Relaxed structures from a DFT study of one Zr atom on free-standing monolayer 1H-MoS2 with two S vacancies, one in each face and as close as they can be

They can include metastable forms and reference structures, such as a clean host or a free molecule. Learned potentials proposed many of the starting structures, and made any amorphous part.

A slab (Mo27S52Zr, net moment 2 μB), relaxed in r2SCAN+rVV10:
80
Lattice="14.2758 8.2421 0 -14.2758 8.2421 0 0 0 17" pbc="T T F"
S -1.531 2.662 6.81
S -6.353 5.474 6.828
S -3.163 5.461 6.829
S -0.003 5.493 6.847
S -11.259 8.191 6.788
S -7.984 8.238 6.837
S -4.773 8.227 6.837
S -6.358 10.982 6.848
S 6.334 10.974 6.85
S 9.537 10.955 6.839
Mo 0.52 16.002 6.771
S 1.569 2.713 6.865
S 4.726 2.745 6.855
S 3.157 5.482 6.859
S 6.333 5.484 6.852
S -1.589 8.245 6.862
S 1.574 8.248 6.873
S 4.757 8.236 6.859
S 7.961 8.228 6.856
S 11.208 8.189 6.866
S -3.164 10.998 6.895
S -0.021 11.005 6.94
S 3.129 10.999 6.902
S -4.751 13.73 6.894
S 4.729 13.728 6.873
S 1.542 13.783 6.947
S -1.537 13.803 7.012
Mo -1.424 0.867 8.359
Mo -3.146 3.619 8.382
Mo -0.003 3.647 8.397
Mo 3.158 3.656 8.429
Mo -7.939 6.4 8.389
Mo -4.762 6.381 8.38
Mo -1.597 6.395 8.396
Mo 1.577 6.404 8.415
Mo 4.748 6.399 8.409
Mo 7.913 6.396 8.416
Mo -6.376 9.138 8.388
Mo -3.199 9.133 8.411
Mo -0.011 9.146 8.446
Mo 3.174 9.144 8.427
Mo 6.36 9.144 8.407
Mo 9.568 9.143 8.404
Mo -9.583 9.157 8.394
Mo -7.953 11.888 8.404
Mo -4.786 11.885 8.43
Mo 4.757 11.895 8.424
Mo 7.94 11.885 8.389
Mo 1.521 0.978 8.466
Mo -11.098 6.408 8.473
Mo 11.065 6.409 8.499
Mo -1.612 11.869 8.512
Mo 1.567 11.89 8.517
Zr -0.059 14.659 8.886
S -4.735 2.732 9.943
S -1.526 2.667 9.94
S -6.341 5.477 9.939
S -3.174 5.451 9.938
S -7.975 8.24 9.939
S -4.794 8.203 9.945
S 1.522 2.785 10.037
S -9.471 5.486 9.974
S -0.021 5.484 9.953
S 3.161 5.493 9.974
S 6.322 5.476 9.966
S 9.441 5.471 9.999
S -1.616 8.208 9.972
S 1.587 8.22 9.985
S 4.775 8.226 9.968
S 7.962 8.238 9.96
S -11.176 8.253 9.992
S 11.228 8.27 9.959
S -3.235 10.922 10
S -0.021 10.946 10.043
S 3.198 10.946 10.005
S -9.536 10.965 9.964
S -6.381 10.954 9.963
S 6.365 10.974 9.959
S -1.83 13.613 10.229
S 1.778 13.655 10.201

A slab (Mo27S52Zr, net moment 2 μB), relaxed in r2SCAN+rVV10:
80
Lattice="14.2758 8.2421 0 -14.2758 8.2421 0 0 0 17" pbc="T T F"
S -1.548 2.753 6.735
S 1.545 2.753 6.735
S -11.131 8.226 6.735
S 11.128 8.226 6.735
S -1.602 13.789 6.732
S 1.6 13.789 6.732
S -4.751 2.756 6.797
S 4.749 2.756 6.798
S -9.51 5.504 6.795
S -6.339 5.507 6.811
S -3.169 5.497 6.805
S -0.001 5.518 6.795
S 3.166 5.497 6.805
S 6.336 5.507 6.811
S 9.508 5.504 6.795
S -7.945 8.258 6.805
S -4.76 8.256 6.818
S -1.59 8.263 6.81
S 1.587 8.263 6.81
S 4.757 8.256 6.818
S 7.942 8.258 6.805
S -6.351 10.998 6.811
S -3.166 11.013 6.805
S -0.001 11.013 6.796
S 3.164 11.013 6.805
S 6.349 10.998 6.811
Mo -1.514 0.886 8.232
Mo 1.511 0.886 8.232
Mo -0.001 14.751 8.229
Mo -3.152 3.645 8.342
Mo -0.001 3.647 8.314
Mo 3.149 3.645 8.342
Mo -11.13 6.44 8.314
Mo 11.127 6.44 8.314
Mo -9.557 9.169 8.342
Mo 9.554 9.169 8.342
Mo -1.57 11.954 8.341
Mo 1.568 11.954 8.341
Mo -6.337 3.672 8.363
Mo 6.334 3.672 8.363
Mo -7.937 6.425 8.358
Mo -4.752 6.416 8.369
Mo -1.585 6.42 8.358
Mo 1.583 6.42 8.358
Mo 4.749 6.416 8.369
Mo 7.934 6.425 8.358
Mo -6.357 9.169 8.369
Mo -3.17 9.183 8.368
Mo -0.001 9.183 8.362
Mo 3.168 9.183 8.368
Mo 6.355 9.169 8.369
Mo -4.757 11.923 8.358
Mo 4.755 11.923 8.358
S -1.518 2.632 9.878
S 1.515 2.632 9.878
S -4.735 2.747 9.901
S 4.732 2.747 9.901
S -9.546 5.525 9.892
S -6.347 5.506 9.919
S -3.157 5.476 9.91
S -0.001 5.477 9.893
S 3.155 5.476 9.911
S 6.344 5.506 9.919
S 9.544 5.525 9.892
S -11.251 8.26 9.879
S -7.968 8.258 9.911
S -4.759 8.256 9.921
S -1.585 8.257 9.918
S 1.582 8.257 9.918
S 4.757 8.256 9.921
S 7.966 8.258 9.911
S 11.249 8.26 9.878
S -6.348 11.006 9.919
S -3.153 11.034 9.91
S -0.001 11.033 9.9
S 3.151 11.034 9.91
S 6.345 11.006 9.919
S -1.51 13.876 9.877
S 1.508 13.876 9.877
Zr -0.002 0.007 10.268
